Relaxed structures from a DFT study of these cases:
- HfCl4 adsorbed on a full inhibitor layer of ethanol (bound by EtOH → C2H5O* + ½ H2; 5.7 per nm²) on bare Ru(0001)
- the reaction [C2H5O]* + HfCl4 → Cl* + [C2H5O]HfCl3 at a full inhibitor layer of ethanol (bound by EtOH → C2H5O* + ½ H2; 5.7 per nm²) on bare Ru(0001)
- the reaction HfCl4 → HfCl4* (between the inhibitors) at a full inhibitor layer of ethanol (bound by EtOH → C2H5O* + ½ H2; 5.7 per nm²) on bare Ru(0001)
- the reaction HfCl4 → HfCl3* + Cl* at a full inhibitor layer of ethanol (bound by EtOH → C2H5O* + ½ H2; 5.7 per nm²) on bare Ru(0001)
- HfCl4 adsorbed on a full inhibitor layer of ethanol (bound by EtOH → C2H5O* + ½ H2; 5.7 per nm²), less one molecule per cell, on bare Ru(0001)
- the reaction [C2H5O]* + HfCl4 → Cl* + [C2H5O]HfCl3* at a full inhibitor layer of ethanol (bound by EtOH → C2H5O* + ½ H2; 5.7 per nm²), less one molecule per cell, on bare Ru(0001)
- the reaction HfCl4 → HfCl3* + Cl* at a full inhibitor layer of ethanol (bound by EtOH → C2H5O* + ½ H2; 5.7 per nm²), less one molecule per cell, on bare Ru(0001)

They can include metastable forms and reference structures, such as a clean host or a free molecule. Learned potentials proposed many of the starting structures, and made any amorphous part.

A slab (C16Cl4H40HfO8Ru100), relaxed in r2SCAN+rVV10 with the first 50 atoms held:
169
Lattice="13.485 0 0 -6.7425 11.6784 0 0 0 27.5" pbc="T T F"
Ru 0 1.557 6
Ru 2.697 1.557 6
Ru 5.394 1.557 6
Ru 8.091 1.557 6
Ru 10.788 1.557 6
Ru -1.349 3.893 6
Ru 1.348 3.893 6
Ru 4.045 3.893 6
Ru 6.742 3.893 6
Ru 9.439 3.893 6
Ru -2.697 6.229 6
Ru 0 6.229 6
Ru 2.697 6.229 6
Ru 5.394 6.229 6
Ru 8.091 6.229 6
Ru -4.046 8.564 6
Ru -1.349 8.564 6
Ru 1.348 8.564 6
Ru 4.045 8.564 6
Ru 6.742 8.564 6
Ru -5.394 10.9 6
Ru -2.697 10.9 6
Ru 0 10.9 6
Ru 2.697 10.9 6
Ru 5.394 10.9 6
Ru 1.348 0.779 8.126
Ru 4.045 0.779 8.126
Ru 6.742 0.779 8.126
Ru 9.439 0.779 8.126
Ru 12.136 0.779 8.126
Ru 0 3.114 8.126
Ru 2.697 3.114 8.126
Ru 5.394 3.114 8.126
Ru 8.091 3.114 8.126
Ru 10.788 3.114 8.126
Ru -1.349 5.45 8.126
Ru 1.348 5.45 8.126
Ru 4.045 5.45 8.126
Ru 6.742 5.45 8.126
Ru 9.439 5.45 8.126
Ru -2.697 7.786 8.126
Ru 0 7.786 8.126
Ru 2.697 7.786 8.126
Ru 5.394 7.786 8.126
Ru 8.091 7.786 8.126
Ru -4.046 10.121 8.126
Ru -1.349 10.121 8.126
Ru 1.348 10.121 8.126
Ru 4.045 10.121 8.126
Ru 6.742 10.121 8.126
Ru 0.016 1.546 10.246
Ru -1.353 3.907 10.247
Ru 4.056 3.874 10.245
Ru 6.739 3.893 10.225
Ru -2.688 6.212 10.236
Ru 2.692 6.235 10.234
Ru -4.067 8.572 10.191
Ru -1.335 8.57 10.246
Ru 4.049 8.56 10.225
Ru -0.018 10.892 10.246
Ru 2.695 1.545 10.288
Ru 5.383 1.556 10.289
Ru 8.093 1.565 10.256
Ru 10.782 1.56 10.256
Ru 1.351 3.882 10.255
Ru 9.437 3.886 10.275
Ru -0.002 6.224 10.288
Ru 5.411 6.239 10.27
Ru 8.093 6.225 10.259
Ru 1.349 8.563 10.25
Ru 6.733 8.557 10.264
Ru -5.393 10.917 10.257
Ru -2.689 10.898 10.28
Ru 2.708 10.906 10.254
Ru 5.386 10.906 10.279
Ru -2.714 7.774 12.193
Ru 6.772 0.742 12.299
Ru 4.063 0.782 12.336
Ru 9.405 0.76 12.313
Ru 12.102 0.812 12.299
Ru -0.046 3.094 12.28
Ru 5.444 3.136 12.316
Ru 8.064 3.139 12.305
Ru 10.818 3.087 12.297
Ru 2.722 3.154 12.308
Ru 1.399 5.428 12.284
Ru 4.009 5.426 12.275
Ru 6.748 5.433 12.3
Ru 9.471 5.457 12.338
Ru 0.063 7.803 12.335
Ru 2.742 7.822 12.278
Ru 5.373 7.792 12.318
Ru 8.092 7.788 12.293
Ru -4.058 10.061 12.283
Ru 4.051 10.09 12.315
Ru 6.739 10.136 12.284
Ru 1.341 10.177 12.279
Ru 1.322 0.768 12.358
Ru -1.309 5.468 12.375
Ru -1.399 10.077 12.382
O 4.005 8.528 13.846
O 12.079 2.369 13.863
O 6.734 3.97 13.866
O 2.822 4.655 13.88
O 1.341 11.633 13.878
H 5.005 0.646 14.322
O 1.235 0.743 14.329
Cl -4.659 8.733 14.439
O -1.122 5.625 14.526
O -1.819 9.621 14.457
H 7.069 10.558 14.511
H 3.249 0.203 14.611
Cl 9.561 5.565 14.75
Hf -2.015 7.482 14.702
Cl 0.494 8.014 14.739
H 0.108 4.036 14.846
H 0.894 5.603 14.851
C 4.26 0.225 15.036
H 12.847 0.255 15.018
H 5.55 5.977 15.026
C -6.352 11.556 15.017
H 9.813 1.866 15.055
H 3.143 2.425 15.177
C 0.005 5.067 15.185
C 11.819 2.502 15.262
C 6.66 4.152 15.293
C 3.084 4.54 15.283
C 3.885 8.371 15.265
C 1.335 11.368 15.285
H -1.933 3.544 15.448
H 4.152 4.68 15.432
H 0.757 10.455 15.44
H 10.921 0.559 15.483
H 7.23 6.221 15.496
H 3.826 7.297 15.469
C -2.05 10.543 15.513
H 5.998 8.587 15.625
H 2.937 8.824 15.567
H 2.367 11.163 15.586
H 6.483 1.057 15.741
C 10.683 1.609 15.663
H 1.6 3.015 15.73
H 5.891 3.465 15.664
H 7.622 3.853 15.715
C 6.357 5.59 15.654
H -0.743 2.264 15.803
C 2.672 3.187 15.795
H 2.569 5.357 15.8
H 5.058 10.082 15.776
H 4.229 0.919 15.878
H 8.086 1.74 15.975
C 5.05 9.009 15.97
C 7.494 0.835 16.076
H -1.144 10.619 16.124
H -2.829 10.134 16.164
H -4.869 10.891 16.44
C -5.854 11.359 16.438
H 10.437 1.746 16.719
C -0.122 5.15 16.692
H 6.055 5.661 16.703
H 2.991 3.055 16.833
H 0.965 0.652 16.934
H -1.085 4.766 17.032
H -0.038 6.18 17.04
H 4.97 8.852 17.049
H 6.952 10.727 17.012
H 7.454 0.567 17.135
Cl -2.471 7.685 17.068
H 0.669 4.561 17.161

A slab (C16H40O8Ru100), relaxed in r2SCAN+rVV10 with the first 50 atoms held:
164
Lattice="13.485 0 0 -6.7425 11.6784 0 0 0 25" pbc="T T F"
Ru 0 1.557 6
Ru 2.697 1.557 6
Ru 5.394 1.557 6
Ru 8.091 1.557 6
Ru 10.788 1.557 6
Ru -1.349 3.893 6
Ru 1.348 3.893 6
Ru 4.045 3.893 6
Ru 6.742 3.893 6
Ru 9.439 3.893 6
Ru -2.697 6.229 6
Ru 0 6.229 6
Ru 2.697 6.229 6
Ru 5.394 6.229 6
Ru 8.091 6.229 6
Ru -4.046 8.564 6
Ru -1.349 8.564 6
Ru 1.348 8.564 6
Ru 4.045 8.564 6
Ru 6.742 8.564 6
Ru -5.394 10.9 6
Ru -2.697 10.9 6
Ru 0 10.9 6
Ru 2.697 10.9 6
Ru 5.394 10.9 6
Ru 1.348 0.779 8.126
Ru 4.045 0.779 8.126
Ru 6.742 0.779 8.126
Ru 9.439 0.779 8.126
Ru 12.136 0.779 8.126
Ru 0 3.114 8.126
Ru 2.697 3.114 8.126
Ru 5.394 3.114 8.126
Ru 8.091 3.114 8.126
Ru 10.788 3.114 8.126
Ru -1.349 5.45 8.126
Ru 1.348 5.45 8.126
Ru 4.045 5.45 8.126
Ru 6.742 5.45 8.126
Ru 9.439 5.45 8.126
Ru -2.697 7.786 8.126
Ru 0 7.786 8.126
Ru 2.697 7.786 8.126
Ru 5.394 7.786 8.126
Ru 8.091 7.786 8.126
Ru -4.046 10.121 8.126
Ru -1.349 10.121 8.126
Ru 1.348 10.121 8.126
Ru 4.045 10.121 8.126
Ru 6.742 10.121 8.126
Ru -1.348 3.911 10.242
Ru 1.347 3.888 10.24
Ru 6.747 3.888 10.221
Ru 2.704 6.241 10.243
Ru -4.058 8.561 10.245
Ru -1.339 8.565 10.239
Ru 4.034 8.559 10.238
Ru 6.75 8.562 10.24
Ru -2.689 10.91 10.241
Ru 0.001 10.893 10.245
Ru 0.023 1.549 10.254
Ru 2.69 1.545 10.272
Ru 5.384 1.557 10.279
Ru 8.096 1.571 10.255
Ru 10.778 1.55 10.255
Ru 4.058 3.883 10.255
Ru 9.434 3.889 10.266
Ru -2.688 6.222 10.268
Ru -0.011 6.224 10.272
Ru 5.405 6.228 10.278
Ru 8.092 6.234 10.254
Ru 1.346 8.565 10.263
Ru -5.401 10.913 10.294
Ru 2.699 10.899 10.251
Ru 5.39 10.905 10.251
Ru 6.754 0.729 12.311
Ru 4.063 0.822 12.303
Ru 9.408 0.76 12.314
Ru 12.119 0.824 12.301
Ru -0.041 3.104 12.285
Ru 2.722 3.148 12.309
Ru 5.432 3.108 12.326
Ru 8.075 3.146 12.32
Ru 10.808 3.093 12.298
Ru 1.394 5.438 12.292
Ru 3.999 5.453 12.297
Ru 6.763 5.45 12.32
Ru 9.453 5.474 12.29
Ru 8.087 7.736 12.286
Ru -2.743 7.812 12.299
Ru 0.039 7.795 12.304
Ru 2.665 7.809 12.293
Ru 5.399 7.815 12.306
Ru -4.003 10.094 12.287
Ru -1.394 10.101 12.312
Ru 1.354 10.146 12.319
Ru 4.084 10.081 12.307
Ru 6.716 10.093 12.295
Ru 1.359 0.767 12.392
Ru -1.336 5.486 12.365
O -1.347 2.373 13.838
O 6.757 3.954 13.857
O 2.749 4.656 13.867
O 5.293 9.29 13.889
O -2.699 9.384 13.868
O 1.311 11.61 13.884
O -1.261 5.559 14.348
O 1.4 0.738 14.382
H -0.578 7.526 14.471
H -5.819 10.451 14.819
H 0.582 6.274 14.948
H 6.328 11.595 14.907
C -0.492 6.522 14.988
H 3.911 7.32 15.041
H -1.601 11.456 15.002
H 3.392 0.018 15.136
H 2.938 8.794 15.11
C -6.08 11.484 15.123
H 9.923 2.21 15.233
C 12.032 2.49 15.254
C 6.849 4.112 15.28
C 2.865 4.534 15.283
H 5.619 5.874 15.343
H 7.355 6.199 15.25
C 5.064 9.111 15.28
C -2.686 9.644 15.27
H 0.46 10.45 15.339
C 1.167 11.286 15.267
H 1.781 2.681 15.381
H 10.833 0.715 15.471
H -1.493 3.561 15.48
H 3.846 4.091 15.497
C 3.818 8.294 15.529
C -2.503 11.121 15.52
H 6.53 1.214 15.592
H 7.851 3.792 15.583
H 0.785 4.132 15.605
H 2.139 10.935 15.634
C 10.795 1.777 15.731
H -0.544 2.068 15.686
H 6.12 3.434 15.735
H 2.838 5.542 15.713
C 6.6 5.542 15.691
H 5.948 8.615 15.701
H -1.863 9.069 15.706
H -3.629 9.27 15.689
H 4.976 10.102 15.742
C 1.752 3.678 15.83
C 7.421 0.794 16.062
H 8.178 1.572 16.116
C -0.937 6.677 16.433
H -2.003 6.905 16.479
H 3.662 8.142 16.601
H -2.388 11.328 16.588
C -5.841 11.639 16.619
H 10.679 1.878 16.813
H 6.642 5.633 16.78
H 1.852 3.581 16.915
H -0.378 7.473 16.932
H -4.803 11.432 16.876
H 0.669 0.974 16.953
H -0.764 5.743 16.973
H 7.165 0.484 17.078
H 7.007 10.942 17.17

A slab (C16Cl4H40HfO8Ru100), relaxed in r2SCAN+rVV10 with the first 50 atoms held:
169
Lattice="13.485 0 0 -6.7425 11.6784 0 0 0 27.5" pbc="T T F"
Ru 0 1.557 6
Ru 2.697 1.557 6
Ru 5.394 1.557 6
Ru 8.091 1.557 6
Ru 10.788 1.557 6
Ru -1.349 3.893 6
Ru 1.348 3.893 6
Ru 4.045 3.893 6
Ru 6.742 3.893 6
Ru 9.439 3.893 6
Ru -2.697 6.229 6
Ru 0 6.229 6
Ru 2.697 6.229 6
Ru 5.394 6.229 6
Ru 8.091 6.229 6
Ru -4.046 8.564 6
Ru -1.349 8.564 6
Ru 1.348 8.564 6
Ru 4.045 8.564 6
Ru 6.742 8.564 6
Ru -5.394 10.9 6
Ru -2.697 10.9 6
Ru 0 10.9 6
Ru 2.697 10.9 6
Ru 5.394 10.9 6
Ru 1.348 0.779 8.126
Ru 4.045 0.779 8.126
Ru 6.742 0.779 8.126
Ru 9.439 0.779 8.126
Ru 12.136 0.779 8.126
Ru 0 3.114 8.126
Ru 2.697 3.114 8.126
Ru 5.394 3.114 8.126
Ru 8.091 3.114 8.126
Ru 10.788 3.114 8.126
Ru -1.349 5.45 8.126
Ru 1.348 5.45 8.126
Ru 4.045 5.45 8.126
Ru 6.742 5.45 8.126
Ru 9.439 5.45 8.126
Ru -2.697 7.786 8.126
Ru 0 7.786 8.126
Ru 2.697 7.786 8.126
Ru 5.394 7.786 8.126
Ru 8.091 7.786 8.126
Ru -4.046 10.121 8.126
Ru -1.349 10.121 8.126
Ru 1.348 10.121 8.126
Ru 4.045 10.121 8.126
Ru 6.742 10.121 8.126
Ru 0.027 1.549 10.24
Ru 8.088 1.563 10.244
Ru 4.054 3.881 10.239
Ru 6.743 3.886 10.249
Ru 9.449 3.885 10.245
Ru -2.692 6.217 10.226
Ru 2.696 6.234 10.244
Ru -4.063 8.58 10.203
Ru 1.346 8.572 10.247
Ru 4.044 8.555 10.248
Ru -0.014 10.89 10.246
Ru 2.701 10.899 10.241
Ru 5.388 10.894 10.239
Ru 2.699 1.554 10.286
Ru 5.391 1.557 10.274
Ru 10.795 1.554 10.258
Ru -1.345 3.9 10.272
Ru 1.345 3.888 10.257
Ru -0.014 6.229 10.287
Ru 5.41 6.229 10.265
Ru 8.084 6.238 10.269
Ru 6.748 8.55 10.257
Ru -1.335 8.571 10.256
Ru -5.4 10.914 10.274
Ru -2.69 10.9 10.276
Ru -2.722 7.794 12.203
Ru 9.419 0.728 12.291
Ru 4.07 0.805 12.315
Ru 6.777 0.768 12.291
Ru 12.151 0.8 12.27
Ru -0.015 3.076 12.3
Ru 8.122 3.117 12.284
Ru 2.702 3.161 12.316
Ru 5.435 3.167 12.321
Ru 1.375 5.427 12.291
Ru 6.708 5.41 12.331
Ru 9.444 5.426 12.279
Ru 3.994 5.462 12.279
Ru 0.058 7.804 12.343
Ru 2.693 7.816 12.27
Ru 5.38 7.832 12.311
Ru 8.143 7.767 12.336
Ru -4.037 10.106 12.277
Ru 4.084 10.071 12.302
Ru 6.731 10.124 12.277
Ru 1.361 10.179 12.292
Ru 1.369 0.765 12.372
Ru 10.81 3.088 12.364
Ru -1.35 5.507 12.389
Ru -1.391 10.119 12.385
O 12.212 2.168 13.861
O 2.721 4.71 13.864
O 5.094 9.195 13.942
O 1.388 11.62 13.879
O 5.79 4.365 14.018
Cl 9.417 3.926 14.267
O 1.332 0.669 14.355
H 3.761 0.646 14.509
O -1.758 9.847 14.541
H 5.557 0.862 14.599
O -1.448 5.773 14.575
H -4.391 10.557 14.603
Cl 8.898 7.668 14.701
Hf -1.95 7.767 14.7
Cl 0.596 7.937 14.744
H 7.339 10.424 14.657
H 7.061 3.008 14.918
H -0.484 4.007 14.859
H 10.65 0.392 14.986
H 3.5 8.354 14.951
C -5.309 11.094 14.951
C 4.669 0.519 15.136
C 6.29 3.732 15.197
H 0.471 5.432 15.204
H 5.525 6.908 15.186
C 4.493 8.776 15.169
H 5.549 11.456 15.155
C 12.119 1.912 15.268
C 2.945 4.786 15.276
C -0.518 4.987 15.325
C 1.491 11.248 15.258
H 4.012 4.965 15.426
H 2.433 10.706 15.382
C 11.591 0.528 15.521
H 3.045 2.661 15.487
H 0.689 10.539 15.464
H 5.455 3.166 15.63
C -1.931 10.779 15.608
H -0.363 2.022 15.688
H 11.459 2.668 15.701
H 7.526 5.416 15.743
H 2.398 5.655 15.66
H 1.449 3.313 15.781
H 4.349 9.663 15.796
H 8.891 1.531 15.883
C 2.512 3.5 15.933
C 5.368 7.761 15.852
H 4.52 1.18 15.994
H 6.345 8.181 16.099
C 8.167 0.767 16.175
H 7.174 1.216 16.172
C 6.834 4.713 16.211
H -2.81 10.478 16.181
H -1.077 10.699 16.291
C -5.283 11.209 16.466
H 11.417 0.374 16.59
H 6.038 5.279 16.693
H 2.249 0.215 16.782
C -0.884 4.887 16.79
H 4.893 7.409 16.772
H -6.235 11.601 16.83
H -1.935 4.619 16.911
H -5.109 10.231 16.921
H 2.716 3.527 17.007
H 7.378 4.166 16.985
Cl -2.341 7.939 17.089
H 8.393 0.452 17.198
H -0.272 4.114 17.26
H -0.717 5.827 17.313

A slab (C16H40O8Ru100), relaxed in r2SCAN+rVV10 with the first 50 atoms held:
164
Lattice="13.485 0 0 -6.7425 11.6784 0 0 0 25" pbc="T T F"
Ru 0 1.557 6
Ru 2.697 1.557 6
Ru 5.394 1.557 6
Ru 8.091 1.557 6
Ru 10.788 1.557 6
Ru -1.349 3.893 6
Ru 1.348 3.893 6
Ru 4.045 3.893 6
Ru 6.742 3.893 6
Ru 9.439 3.893 6
Ru -2.697 6.229 6
Ru 0 6.229 6
Ru 2.697 6.229 6
Ru 5.394 6.229 6
Ru 8.091 6.229 6
Ru -4.046 8.564 6
Ru -1.349 8.564 6
Ru 1.348 8.564 6
Ru 4.045 8.564 6
Ru 6.742 8.564 6
Ru -5.394 10.9 6
Ru -2.697 10.9 6
Ru 0 10.9 6
Ru 2.697 10.9 6
Ru 5.394 10.9 6
Ru 1.348 0.779 8.126
Ru 4.045 0.779 8.126
Ru 6.742 0.779 8.126
Ru 9.439 0.779 8.126
Ru 12.136 0.779 8.126
Ru 0 3.114 8.126
Ru 2.697 3.114 8.126
Ru 5.394 3.114 8.126
Ru 8.091 3.114 8.126
Ru 10.788 3.114 8.126
Ru -1.349 5.45 8.126
Ru 1.348 5.45 8.126
Ru 4.045 5.45 8.126
Ru 6.742 5.45 8.126
Ru 9.439 5.45 8.126
Ru -2.697 7.786 8.126
Ru 0 7.786 8.126
Ru 2.697 7.786 8.126
Ru 5.394 7.786 8.126
Ru 8.091 7.786 8.126
Ru -4.046 10.121 8.126
Ru -1.349 10.121 8.126
Ru 1.348 10.121 8.126
Ru 4.045 10.121 8.126
Ru 6.742 10.121 8.126
Ru 4.046 3.888 10.212
Ru 6.733 3.885 10.246
Ru -0.006 6.226 10.219
Ru -4.054 8.561 10.237
Ru 4.045 8.565 10.224
Ru -2.693 10.904 10.242
Ru -0.008 10.909 10.25
Ru 2.71 10.905 10.247
Ru -0.007 1.54 10.259
Ru 2.679 1.554 10.258
Ru 5.396 1.562 10.259
Ru 8.089 1.562 10.258
Ru 10.794 1.554 10.266
Ru -1.354 3.895 10.256
Ru 1.35 3.886 10.26
Ru 9.449 3.884 10.252
Ru -2.694 6.22 10.281
Ru 2.697 6.22 10.275
Ru 5.391 6.224 10.275
Ru 8.099 6.232 10.25
Ru -1.333 8.563 10.251
Ru 1.336 8.567 10.288
Ru 6.739 8.56 10.268
Ru -5.403 10.901 10.264
Ru 5.398 10.911 10.268
Ru 1.378 0.801 12.301
Ru 4.039 0.772 12.274
Ru 6.772 0.773 12.321
Ru 9.385 0.779 12.309
Ru 0.016 3.081 12.289
Ru 2.691 3.1 12.327
Ru 5.355 3.113 12.308
Ru 10.821 3.128 12.298
Ru 8.089 3.16 12.301
Ru -1.346 5.433 12.33
Ru 4.035 5.393 12.315
Ru 6.794 5.444 12.298
Ru 9.426 5.419 12.312
Ru 1.299 5.462 12.302
Ru -2.703 7.826 12.29
Ru 0.014 7.75 12.322
Ru 2.729 7.796 12.312
Ru 5.355 7.772 12.296
Ru 8.09 7.791 12.309
Ru -3.997 10.139 12.292
Ru -1.39 10.104 12.307
Ru 1.313 10.136 12.29
Ru 4.053 10.07 12.285
Ru 6.787 10.085 12.346
Ru 12.099 0.793 12.369
O 3.976 3.823 13.845
O 4.054 8.58 13.844
O 8.117 4.71 13.894
O -0.037 6.155 13.852
O -2.662 9.376 13.873
O 8.035 0.284 13.956
O 11.825 0.573 14.306
H 8.312 8.273 14.274
O 6.953 9.882 14.335
H 6.611 7.872 14.696
H 11.315 2.516 14.821
C 7.371 8.669 14.824
H 6.382 2.25 14.914
H 0.305 2.406 14.876
C 8.02 0.894 15.249
C 11.812 1.611 15.239
H -3.507 6.182 15.182
H -0.44 10.211 15.152
H 3.398 10.754 15.248
H 8.775 1.691 15.265
C 3.765 3.684 15.252
C 8.241 4.92 15.3
C -0.001 5.884 15.254
H 2.13 6.029 15.291
H -0.629 8.469 15.326
C 4.048 8.731 15.265
C -2.483 9.543 15.276
H 2.067 9.579 15.283
H 2.707 3.887 15.45
H 10.348 4.469 15.401
H -0.076 4.799 15.378
H 5.89 0.678 15.55
H 3.961 2.637 15.513
C 6.66 1.451 15.609
H 7.557 5.73 15.58
H 5.054 9.031 15.563
H -2.891 10.525 15.551
C -0.274 1.971 15.705
C 9.66 5.266 15.691
H 4.513 5.653 15.658
H -0.887 6.341 15.71
H 3.806 7.758 15.705
C -1.024 9.433 15.65
C 3.068 9.8 15.666
H 7.912 4.007 15.81
H 5.71 4.367 15.842
H 1.312 7.505 15.809
H -3.071 8.772 15.783
C 1.277 6.416 15.855
H 8.322 0.135 15.978
H 0.25 1.069 16.03
C 4.666 4.628 16.007
H 11.202 1.287 16.1
C 7.751 8.777 16.295
H -5.041 9.605 16.443
H -0.304 2.69 16.53
H 6.675 1.85 16.628
H 8.206 7.853 16.659
H -0.895 9.525 16.733
H 9.726 5.416 16.773
H 3.023 9.883 16.756
H 1.37 6.102 16.899
H 6.854 8.979 16.884
H 4.457 4.584 17.078

A slab (C16Cl4H40HfO8Ru100), relaxed in r2SCAN+rVV10 with the first 50 atoms held:
169
Lattice="13.485 0 0 -6.7425 11.6784 0 0 0 27.5" pbc="T T F"
Ru 0 1.557 6
Ru 2.697 1.557 6
Ru 5.394 1.557 6
Ru 8.091 1.557 6
Ru 10.788 1.557 6
Ru -1.349 3.893 6
Ru 1.348 3.893 6
Ru 4.045 3.893 6
Ru 6.742 3.893 6
Ru 9.439 3.893 6
Ru -2.697 6.229 6
Ru 0 6.229 6
Ru 2.697 6.229 6
Ru 5.394 6.229 6
Ru 8.091 6.229 6
Ru -4.046 8.564 6
Ru -1.349 8.564 6
Ru 1.348 8.564 6
Ru 4.045 8.564 6
Ru 6.742 8.564 6
Ru -5.394 10.9 6
Ru -2.697 10.9 6
Ru 0 10.9 6
Ru 2.697 10.9 6
Ru 5.394 10.9 6
Ru 1.348 0.779 8.126
Ru 4.045 0.779 8.126
Ru 6.742 0.779 8.126
Ru 9.439 0.779 8.126
Ru 12.136 0.779 8.126
Ru 0 3.114 8.126
Ru 2.697 3.114 8.126
Ru 5.394 3.114 8.126
Ru 8.091 3.114 8.126
Ru 10.788 3.114 8.126
Ru -1.349 5.45 8.126
Ru 1.348 5.45 8.126
Ru 4.045 5.45 8.126
Ru 6.742 5.45 8.126
Ru 9.439 5.45 8.126
Ru -2.697 7.786 8.126
Ru 0 7.786 8.126
Ru 2.697 7.786 8.126
Ru 5.394 7.786 8.126
Ru 8.091 7.786 8.126
Ru -4.046 10.121 8.126
Ru -1.349 10.121 8.126
Ru 1.348 10.121 8.126
Ru 4.045 10.121 8.126
Ru 6.742 10.121 8.126
Ru 2.68 1.552 10.249
Ru 8.093 1.55 10.249
Ru 10.785 1.551 10.246
Ru 1.348 3.899 10.239
Ru 4.056 3.903 10.235
Ru 6.73 3.885 10.242
Ru 9.442 3.89 10.247
Ru -0.01 6.232 10.215
Ru -4.056 8.567 10.24
Ru -1.333 8.563 10.246
Ru 4.056 8.577 10.248
Ru -2.699 10.902 10.242
Ru 2.715 10.89 10.237
Ru -0.004 1.541 10.266
Ru 5.402 1.556 10.265
Ru -1.357 3.905 10.256
Ru -2.704 6.22 10.278
Ru 2.705 6.231 10.263
Ru 5.393 6.24 10.268
Ru 8.099 6.237 10.252
Ru 1.34 8.568 10.273
Ru 6.739 8.566 10.253
Ru -5.395 10.911 10.313
Ru 0.005 10.898 10.264
Ru 5.399 10.897 10.282
Ru 9.391 0.745 12.282
Ru 4.043 0.775 12.291
Ru 6.741 0.782 12.348
Ru 0.016 3.108 12.275
Ru 5.37 3.119 12.315
Ru 10.802 3.116 12.292
Ru 2.721 3.171 12.268
Ru 8.1 3.171 12.274
Ru 6.786 5.445 12.301
Ru 9.423 5.43 12.315
Ru -1.333 5.467 12.309
Ru 1.3 5.486 12.279
Ru 4.037 5.451 12.315
Ru -2.719 7.837 12.29
Ru 0.01 7.757 12.317
Ru 2.722 7.798 12.297
Ru 5.396 7.753 12.285
Ru 8.076 7.777 12.293
Ru -4.002 10.115 12.301
Ru -1.379 10.062 12.299
Ru 4.065 10.08 12.342
Ru 1.358 10.158 12.315
Ru 1.336 0.807 12.352
Ru 12.087 0.799 12.355
Ru 6.777 10.078 12.382
O 3.822 4.073 13.871
O 8.091 4.569 13.858
O -0.034 6.141 13.856
O -2.572 9.241 13.901
O 1.547 11.605 13.913
H 11.428 3.079 14.191
Cl 5.265 1.42 14.291
O 4.118 9.949 14.338
Cl 0.913 2.403 14.446
H 3.123 8.125 14.37
O 11.786 1.049 14.47
H 7.516 7.753 14.509
H 4.904 8.047 14.544
O 6.831 9.688 14.535
H 10.019 2.029 14.663
C 11.084 2.209 14.845
C 4.014 8.676 14.832
H -4.734 9.017 14.819
Hf 6.713 11.643 14.948
C 7.731 8.706 15.049
C 8.111 4.195 15.229
H -1.675 7.955 15.212
C -2.197 8.914 15.246
H -0.469 10.156 15.177
C 3.503 4.186 15.254
H 2.526 4.673 15.341
C -0.071 5.923 15.27
C 1.885 11.397 15.297
H 7.217 3.593 15.424
H 8.982 3.558 15.386
H 2.97 11.458 15.39
H 0.202 4.878 15.454
H 4.754 5.915 15.472
H 1.605 10.368 15.541
H -1.106 6.059 15.604
H 1.894 6.702 15.639
H 3.41 3.171 15.656
H 0.611 7.91 15.734
H 9.053 6.007 15.849
H -3.11 8.788 15.836
C -1.322 9.983 15.839
Cl -4.501 11.583 15.807
H -1.872 10.916 15.95
H 8.171 1.715 15.965
H 5.503 4.4 15.995
C 4.572 4.964 15.979
H 7.284 6.014 15.985
C 0.869 6.874 15.969
C 8.178 5.406 16.112
C 7.947 0.685 16.236
H 6.867 0.563 16.253
C 11.319 2.686 16.266
C 3.844 8.649 16.342
H 10.851 3.666 16.387
H -1.102 2.79 16.478
C 7.547 8.516 16.539
H 2.882 9.075 16.629
H 3.894 7.628 16.721
H 6.567 8.099 16.774
H 4.628 9.246 16.805
H -0.952 9.672 16.82
H 8.312 7.843 16.923
H 10.89 1.992 16.987
H 4.27 5.16 17.011
H 0.823 6.734 17.051
H 7.653 9.47 17.051
H 8.335 0.51 17.244
H 8.252 5.115 17.163
Cl 5.888 11.535 17.206
